Relaxed surfaces of Hg2InBi5 (Cm)

Miller indices refer to the conventional cell with roughly a = 9.8 Å, b = 9.0 Å, c = 7.2 Å, beta = 128.1°. A slab's termination, or an adsorbate's site, needn't be the most stable one. Unless it was free, the lattice is the bulk crystal's, which may come from another functional.

A (110) slab with CO2H added as an adsorbate (Bi10CHHg4In2O2), relaxed in RPBE with the first 10 atoms held:
20
Lattice="6.7817 0 0 3.3295 6.5535 0 0 0 25.5751" pbc="T T F"
Bi 7.488 1.43 6.204
Hg 5.798 3.578 7.398
Bi 2.625 3.321 7.91
Bi 8.694 6.532 8.12
In 5.132 6.172 8.593
Bi 2.219 1.927 10.678
Bi 5.842 1.394 11.021
Hg 7.912 4.876 11.148
Bi 4.646 4.313 11.927
Bi 6.51 6.545 13.655
Hg 6.837 0.165 14
Bi 2.513 3.48 14.276
In 5.627 2.761 14.538
Bi 6.631 4.979 16.321
Bi 3.56 4.693 16.969
O 4.699 1.667 17.645
C 4.048 2.61 18.053
O 3.482 2.619 19.307
H 3.721 1.764 19.732
Hg 0.293 0.33 21.48
